Relaxed surfaces of SbTe2MgLi5 (Imm2)

Miller indices refer to the conventional cell with roughly a = 4.6 Å, b = 13.9 Å, c = 6.6 Å. A slab's termination, or an adsorbate's site, needn't be the most stable one. Unless it was free, the lattice is the bulk crystal's, which may come from another functional.

A (010) slab (10 Li, 2 Mg, 2 Sb and 4 Te atoms), relaxed in r2SCAN+rVV10:
18
Lattice="4.6202 0 0 0 6.5536 0 0 0 25.8779" pbc="T T F"
Te 0 6.54 7.162
Li 2.31 5.028 7.282
Li 2.31 1.449 7.439
Sb 2.31 3.291 9.448
Li 0 1.668 9.474
Mg 0 4.874 9.452
Li 2.31 1.65 11.721
Li 2.31 4.884 11.776
Te 0 6.532 11.797
Li 0 1.607 14.102
Te 2.31 3.256 14.081
Li 0 4.927 14.157
Sb 0 0.015 16.43
Mg 2.31 1.597 16.426
Li 2.31 4.945 16.404
Li 0 4.726 18.439
Li 0 1.751 18.596
Te 2.31 3.263 18.715

A (031) slab (15 Li, 3 Mg, 3 Sb and 6 Te atoms), relaxed in r2SCAN+rVV10 with the first 9 atoms held:
27
Lattice="4.6202 0 0 2.3101 12.0319 0 0 0 23.8399" pbc="T T F"
Li 2.31 1.302 10.939
Li 2.31 9.317 10.947
Li 4.62 5.364 10.981
Te 4.62 2.651 11.895
Sb 2.31 6.677 11.908
Te 4.62 10.67 11.898
Li 2.31 4.044 12.82
Mg 4.62 7.954 12.809
Li 2.31 12.008 12.901
Li 2.31 3.98 7.333
Li 2.31 11.984 7.367
Li 4.62 8.024 7.481
Sb 2.31 1.327 8.089
Te 4.62 5.325 8.124
Te 2.31 9.316 8.128
Mg 4.62 2.581 9.001
Li 4.62 10.721 9.026
Li 2.31 6.674 9.128
Li 4.62 2.629 14.651
Li 2.31 6.685 14.659
Li 4.62 10.697 14.706
Te 2.31 4.011 15.742
Te 4.62 7.996 15.719
Sb 2.31 12.018 15.774
Mg 2.31 1.294 16.333
Li 4.62 5.336 16.364
Li 2.31 9.367 16.406

A (051) slab (25 Li, 5 Mg, 5 Sb and 10 Te atoms), relaxed in r2SCAN+rVV10 with the first 16 atoms held:
45
Lattice="4.6202 0 0 2.3101 17.7924 0 0 0 27.491" pbc="T T F"
Li 4.62 0.576 11.41
Mg 2.31 7.474 11.825
Te 2.31 2.098 12.057
Li 4.62 14.445 12.271
Li 4.62 3.655 12.665
Te 2.31 15.969 12.913
Li 2.31 10.589 13.144
Li 4.62 17.49 13.609
Sb 4.62 12.07 13.771
Li 4.62 6.611 13.965
Mg 2.31 13.509 14.38
Te 2.31 8.132 14.612
Li 2.31 2.688 14.826
Li 4.62 9.69 15.22
Te 4.62 4.211 15.468
Li 2.31 16.624 15.699
Li 4.62 2.327 7.269
Te 2.31 3.844 7.801
Li 4.62 16.269 8.207
Li 4.62 5.059 8.605
Sb 2.31 17.733 8.635
Li 2.31 12.451 9.135
Mg 2.31 1.39 9.234
Te 4.62 13.817 9.517
Li 4.62 8.532 9.923
Li 2.31 15.393 10.107
Te 2.31 9.946 10.369
Li 2.31 4.508 10.545
Li 4.62 11.507 11.064
Sb 4.62 6.059 11.192
Li 2.31 5.734 16.181
Sb 2.31 0.298 16.392
Li 4.62 12.642 16.456
Mg 4.62 1.767 16.991
Te 2.31 14.143 17.213
Li 2.31 8.704 17.328
Li 4.62 15.604 17.493
Te 4.62 10.279 18.07
Li 4.62 4.818 18.253
Li 2.31 11.702 18.424
Li 2.31 1.115 19.048
Sb 2.31 6.373 18.959
Mg 4.62 7.755 19.24
Te 4.62 2.442 19.755
Li 2.31 3.931 20.181

A (101) slab (15 Li, 3 Mg, 3 Sb and 6 Te atoms), relaxed in r2SCAN+rVV10 with the first 9 atoms held:
27
Lattice="8.0128 0 0 -4.0006 6.9426 0 0 0 23.8218" pbc="T T F"
Mg 1.359 2.352 10.936
Li 5.288 4.628 10.987
Li 1.37 6.893 10.987
Te 6.679 2.309 11.912
Sb 2.664 4.61 11.924
Te -1.334 6.94 11.912
Li 4.007 2.321 12.847
Li 0.011 4.631 12.847
Li 3.988 6.9 12.886
Li 3.978 2.318 7.385
Li 0.023 4.604 7.385
Mg 0.025 0.043 7.612
Te 5.341 0.004 8.05
Sb 1.344 2.326 8.076
Te -2.663 4.63 8.05
Li 2.719 0.034 9.15
Li -1.328 2.373 9.15
Li 2.639 4.566 9.186
Mg 2.715 4.698 14.737
Li 6.71 2.226 14.794
Li -1.422 6.925 14.794
Te 3.989 2.312 15.678
Te 0.012 4.61 15.678
Sb 3.996 6.915 15.741
Li 5.368 0.009 16.45
Li 1.289 2.23 16.418
Li -2.673 4.655 16.45
